Relaxed crystal structures

Hf2PTe2 (R-3m), relaxed in r2SCAN:
{"group": "R-3m", "cell": {"a": 3.823, "c": 30.414}, "sites": [["P", "3a", 0, 0, 0], ["Hf", "6c", 0, 0, 0.3801], ["Te", "6c", 0, 0, 0.2259]]}

Hf2CS2 (R-3m), relaxed in r2SCAN:
{"group": "R-3m", "cell": {"a": 3.445, "c": 26.441}, "sites": [["C", "3a", 0, 0, 0], ["Hf", "6c", 0, 0, 0.3833], ["S", "6c", 0, 0, 0.2257]]}

Hf2NS2 (R-3m), relaxed in r2SCAN:
{"group": "R-3m", "cell": {"a": 3.403, "c": 26.498}, "sites": [["N", "3a", 0, 0, 0], ["Hf", "6c", 0, 0, 0.3815], ["S", "6c", 0, 0, 0.2271]]}

Hf2PS2 (R-3m), relaxed in r2SCAN:
{"group": "R-3m", "cell": {"a": 3.651, "c": 27.539}, "sites": [["P", "3a", 0, 0, 0], ["Hf", "6c", 0, 0, 0.3895], ["S", "6c", 0, 0, 0.2254]]}

Hf2TaSe2S4 (R-3m), relaxed in r2SCAN:
{"group": "R-3m", "cell": {"a": 3.584, "c": 114.184}, "sites": [["Ta", "6c", 0, 0, 0.0291], ["Se", "6c", 0, 0, 0.6815], ["Se", "6c", 0, 0, 0.71], ["S", "6c", 0, 0, 0.0727], ["Hf", "6c", 0, 0, 0.4189], ["S", "6c", 0, 0, 0.765], ["S", "6c", 0, 0, 0.1268], ["Hf", "6c", 0, 0, 0.473], ["S", "6c", 0, 0, 0.8191]]}

Cu2Hf5S12 (R-3m), relaxed in r2SCAN:
{"group": "R-3m", "cell": {"a": 3.663, "c": 109.901}, "sites": [["Cu", "6c", 0, 0, 0.3411], ["S", "6c", 0, 0, 0.6804], ["S", "6c", 0, 0, 0.0423], ["Hf", "6c", 0, 0, 0.3886], ["S", "6c", 0, 0, 0.7349], ["S", "6c", 0, 0, 0.098], ["Hf", "6c", 0, 0, 0.4443], ["S", "6c", 0, 0, 0.7906], ["S", "6c", 0, 0, 0.1537], ["Hf", "3b", 0, 0, 0.5]]}

Hf2TiSe2S4 (R-3m), relaxed in r2SCAN:
{"group": "R-3m", "cell": {"a": 3.624, "c": 56.356}, "sites": [["Ti", "3a", 0, 0, 0], ["Se", "6c", 0, 0, 0.6931], ["S", "6c", 0, 0, 0.0865], ["Hf", "6c", 0, 0, 0.4454], ["S", "6c", 0, 0, 0.8044]]}

Hf2TiSeS5 (R-3m), relaxed in r2SCAN:
{"group": "R-3m", "cell": {"a": 3.603, "c": 110.987}, "sites": [["Ti", "3a", 0, 0, 0], ["Se", "6c", 0, 0, 0.6802], ["S", "6c", 0, 0, 0.044], ["Hf", "6c", 0, 0, 0.3904], ["S", "6c", 0, 0, 0.7368], ["S", "6c", 0, 0, 0.0995], ["Hf", "6c", 0, 0, 0.4459], ["S", "6c", 0, 0, 0.7924], ["S", "6c", 0, 0, 0.1547], ["Ti", "3b", 0, 0, 0.5]]}

ScHf2S6 (R-3m), relaxed in r2SCAN:
{"group": "R-3m", "cell": {"a": 3.668, "c": 53.77}, "sites": [["Sc", "3a", 0, 0, 0], ["S", "6c", 0, 0, 0.6927], ["S", "6c", 0, 0, 0.0836], ["Hf", "6c", 0, 0, 0.4433], ["S", "6c", 0, 0, 0.8032]]}

HfPt3 (R-3m), relaxed in r2SCAN:
{"group": "R-3m", "cell": {"a": 5.668, "c": 20.827}, "sites": [["Hf", "3a", 0, 0, 0], ["Hf", "6c", 0, 0, 0.2193], ["Pt", "9e", 0.5, 0, 0], ["Pt", "18h", 0.4972, 0.5028, 0.2227]]}
